Relaxed structures: P63/mmc Mg(0001) on Fm-3m CaF2(111)

13 cells of Mg(0001) on 9 of CaF2(111), with [52-70] along [10-1]; the film is strained by +1.6% and +1.6% in the plane and −0.7% along its normal. The learned potential PET-MAD placed the film on the substrate, for up to three pairs of terminations. DFT then relaxed up to 6 Å on each side of the interface, with the rest of the substrate held and the rest of the film rigid, and the same atoms of each slab alone.

The interface (Ca54F108Mg65), relaxed in r2SCAN+rVV10:
227
Lattice="11.5121 0 0 -5.7561 9.9698 0 0 0 43.2" pbc="T T F"
F 0.004 0.002 6.534
F 3.842 0.002 6.534
F 7.679 0.002 6.534
F -1.914 3.325 6.534
F 1.923 3.325 6.534
F 5.76 3.325 6.534
F -3.833 6.649 6.534
F 0.004 6.649 6.534
F 3.842 6.649 6.534
Ca 1.921 1.106 7.343
Ca 5.758 1.106 7.343
Ca 9.595 1.106 7.343
Ca 0.002 4.429 7.343
Ca 3.839 4.429 7.343
Ca 7.677 4.429 7.343
Ca -1.917 7.752 7.343
Ca 1.921 7.752 7.343
Ca 5.758 7.752 7.343
F 0.004 2.216 8.133
F 3.842 2.216 8.133
F 7.679 2.216 8.133
F -1.914 5.539 8.133
F 1.923 5.539 8.133
F 5.761 5.539 8.133
F -3.833 8.862 8.133
F 0.004 8.862 8.133
F 3.842 8.862 8.133
F 1.919 1.107 9.675
F 5.756 1.107 9.675
F 9.594 1.107 9.675
F 0 4.431 9.675
F 3.838 4.431 9.675
F 7.675 4.431 9.675
F -1.918 7.754 9.675
F 1.919 7.754 9.675
F 5.757 7.754 9.675
Ca -0.004 2.215 10.459
Ca 3.834 2.215 10.459
Ca 7.671 2.215 10.459
Ca -1.922 5.538 10.459
Ca 1.915 5.538 10.459
Ca 5.752 5.538 10.459
Ca -3.841 8.861 10.459
Ca -0.004 8.861 10.459
Ca 3.834 8.861 10.459
F -1.919 3.322 11.248
F 1.919 3.322 11.248
F 5.756 3.322 11.248
F -3.837 6.645 11.248
F 0 6.645 11.248
F 3.837 6.645 11.248
F -5.756 9.968 11.248
F -1.919 9.968 11.248
F 1.919 9.968 11.248
F 0 2.216 12.819
F 3.837 2.216 12.819
F 7.675 2.216 12.819
F -1.919 5.539 12.819
F 1.919 5.539 12.819
F 5.756 5.539 12.819
F -3.837 8.862 12.819
F 0 8.862 12.819
F 3.837 8.862 12.819
Ca 0 0 13.602
Ca 3.837 0 13.602
Ca 7.675 0 13.602
Ca -1.919 3.323 13.602
Ca 1.919 3.323 13.602
Ca 5.756 3.323 13.602
Ca -3.837 6.646 13.602
Ca 0 6.646 13.602
Ca 3.837 6.646 13.602
F 1.919 1.108 14.386
F 5.756 1.108 14.386
F 9.593 1.108 14.386
F 0 4.431 14.386
F 3.837 4.431 14.386
F 7.675 4.431 14.386
F -1.919 7.754 14.386
F 1.919 7.754 14.386
F 5.756 7.754 14.386
F 0 0 15.952
F 3.837 0 15.952
F 7.675 0 15.952
F -1.919 3.323 15.952
F 1.919 3.323 15.952
F 5.756 3.323 15.952
F -3.837 6.646 15.952
F 0 6.646 15.952
F 3.837 6.646 15.952
Ca 1.919 1.108 16.735
Ca 5.756 1.108 16.735
Ca 9.593 1.108 16.735
Ca 0 4.431 16.735
Ca 3.837 4.431 16.735
Ca 7.675 4.431 16.735
Ca -1.919 7.754 16.735
Ca 1.919 7.754 16.735
Ca 5.756 7.754 16.735
F 0 2.216 17.519
F 3.837 2.216 17.519
F 7.675 2.216 17.519
F -1.919 5.539 17.519
F 1.919 5.539 17.519
F 5.756 5.539 17.519
F -3.837 8.862 17.519
F 0 8.862 17.519
F 3.837 8.862 17.519
F 1.919 1.107 19.066
F 5.772 1.119 19.09
F 9.584 1.099 19.069
F -0.018 4.438 19.089
F 3.835 4.442 19.068
F 7.674 4.431 19.089
F 5.759 7.735 19.09
F -1.908 7.75 19.071
F 1.919 7.755 19.064
Ca -0.004 2.201 19.843
Ca 3.829 2.225 19.843
Ca -3.825 8.866 19.844
Ca 7.665 2.204 19.868
Ca -1.904 5.536 19.867
Ca 1.89 5.538 19.862
Ca 5.749 5.553 19.868
Ca 3.852 8.836 19.867
Ca 0.014 8.886 19.865
F 1.92 3.328 20.606
F 9.566 3.284 20.648
F -1.914 9.969 20.609
F 5.75 9.968 20.609
F 5.735 3.369 20.65
F -3.793 6.64 20.65
F 3.766 6.608 20.66
F 0.005 6.723 20.662
F 1.986 9.926 20.665
F 0.062 2.187 22.143
F 3.786 2.184 22.146
F -3.843 8.93 22.142
F 7.54 2.114 22.2
F -1.763 5.476 22.199
F 1.761 5.456 22.227
F 5.721 5.704 22.208
F 3.997 8.75 22.232
F 0.01 9.043 22.226
Ca 9.54 3.253 22.945
Ca -3.751 6.636 22.945
Ca 3.824 0.032 22.964
Ca 1.899 3.291 22.959
Ca 5.72 3.407 22.95
Ca 3.751 6.582 22.995
Ca -0.015 6.737 22.995
Ca 2.002 9.936 22.995
Ca -5.72 9.967 22.965
F 7.674 4.434 23.46
F 1.914 7.754 23.539
F 9.633 1.068 23.558
F 3.776 4.41 23.615
F -1.906 7.808 23.572
F 1.925 1.112 23.936
F 5.462 1.383 24.064
F -0.081 4.034 24.061
F 6.174 7.89 24.087
Mg 1.941 1.11 26.063
Mg 5.163 1.734 26.068
Mg -0.211 3.586 26.062
Mg 6.645 7.988 26.082
Mg 10.322 0.438 26.529
Mg 2.939 4.189 26.485
Mg -1.643 8.709 26.524
Mg 8.167 2.678 26.614
Mg 5.96 4.909 26.619
Mg -2.518 5.717 26.623
Mg 0.65 6.507 26.691
Mg 3.691 7.263 26.705
Mg 1.516 9.512 26.695
Mg 3.707 0.63 28.997
Mg 1.478 2.875 28.974
Mg -5.102 9.781 28.991
Mg 6.785 1.383 29.106
Mg 9.938 2.14 29.111
Mg 4.595 3.635 29.099
Mg -0.711 5.169 29.117
Mg 5.52 6.734 29.117
Mg -2.944 7.513 29.11
Mg 7.702 4.426 29.179
Mg 2.401 5.934 29.168
Mg 0.146 8.268 29.171
Mg 3.291 9.053 29.172
Mg 10.358 0.341 31.685
Mg 1.945 1.108 31.685
Mg 5.045 1.875 31.685
Mg 8.144 2.642 31.685
Mg -0.269 3.409 31.685
Mg 2.831 4.176 31.685
Mg 5.93 4.943 31.685
Mg -2.482 5.709 31.685
Mg 0.617 6.476 31.685
Mg 3.716 7.243 31.685
Mg 6.816 8.01 31.685
Mg -1.597 8.777 31.685
Mg 1.503 9.544 31.685
Mg 3.718 0.596 34.263
Mg 6.817 1.363 34.263
Mg 9.917 2.13 34.263
Mg 1.504 2.897 34.263
Mg 4.604 3.664 34.263
Mg 7.703 4.431 34.263
Mg -0.71 5.197 34.263
Mg 2.39 5.964 34.263
Mg 5.489 6.731 34.263
Mg -2.924 7.498 34.263
Mg 0.176 8.265 34.263
Mg 3.275 9.032 34.263
Mg -5.138 9.799 34.263
Mg 10.359 0.34 36.858
Mg 1.946 1.107 36.858
Mg 5.045 1.874 36.858
Mg 8.145 2.641 36.858
Mg -0.268 3.408 36.858
Mg 2.832 4.175 36.858
Mg 5.931 4.942 36.858
Mg -2.482 5.709 36.858
Mg 0.618 6.476 36.858
Mg 3.717 7.243 36.858
Mg 6.816 8.009 36.858
Mg -1.596 8.776 36.858
Mg 1.503 9.543 36.858

The strained slab of P63/mmc Mg(0001) alone (Mg65), relaxed in r2SCAN+rVV10:
65
Lattice="11.5121 0 0 -5.7561 9.9698 0 0 0 24" pbc="T T F"
Mg 10.344 0.338 6.83
Mg 1.93 1.105 6.83
Mg 5.029 1.872 6.83
Mg 8.129 2.638 6.83
Mg -0.284 3.406 6.834
Mg 2.818 4.171 6.832
Mg 5.916 4.939 6.831
Mg -2.499 5.708 6.829
Mg 0.601 6.471 6.832
Mg 3.701 7.239 6.832
Mg 6.8 8.007 6.832
Mg -1.613 8.773 6.831
Mg 1.488 9.541 6.833
Mg 3.705 0.596 9.424
Mg 6.803 1.363 9.426
Mg 9.902 2.126 9.426
Mg 1.49 2.896 9.425
Mg 4.59 3.662 9.426
Mg 7.693 4.431 9.424
Mg -0.726 5.196 9.426
Mg 2.374 5.962 9.426
Mg 5.476 6.729 9.425
Mg -2.937 7.498 9.428
Mg 0.164 8.264 9.425
Mg 3.263 9.031 9.426
Mg -5.15 9.798 9.426
Mg 10.346 0.337 11.998
Mg 1.933 1.104 11.998
Mg 5.033 1.871 11.998
Mg 8.132 2.638 11.998
Mg -0.281 3.404 11.998
Mg 2.819 4.171 11.998
Mg 5.918 4.938 11.998
Mg -2.494 5.705 11.998
Mg 0.605 6.472 11.998
Mg 3.704 7.239 11.998
Mg 6.804 8.006 11.998
Mg -1.609 8.773 11.998
Mg 1.49 9.54 11.998
Mg 3.706 0.592 14.576
Mg 6.805 1.359 14.576
Mg 9.905 2.126 14.576
Mg 1.492 2.892 14.576
Mg 4.591 3.659 14.576
Mg 7.691 4.426 14.576
Mg -0.722 5.193 14.576
Mg 2.377 5.96 14.576
Mg 5.477 6.727 14.576
Mg -2.936 7.494 14.576
Mg 0.164 8.261 14.576
Mg 3.263 9.028 14.576
Mg -5.15 9.794 14.576
Mg 10.347 0.336 17.171
Mg 1.934 1.103 17.171
Mg 5.033 1.87 17.171
Mg 8.133 2.637 17.171
Mg -0.28 3.404 17.171
Mg 2.819 4.171 17.171
Mg 5.919 4.938 17.171
Mg -2.494 5.704 17.171
Mg 0.606 6.471 17.171
Mg 3.705 7.238 17.171
Mg 6.804 8.005 17.171
Mg -1.608 8.772 17.171
Mg 1.491 9.539 17.171
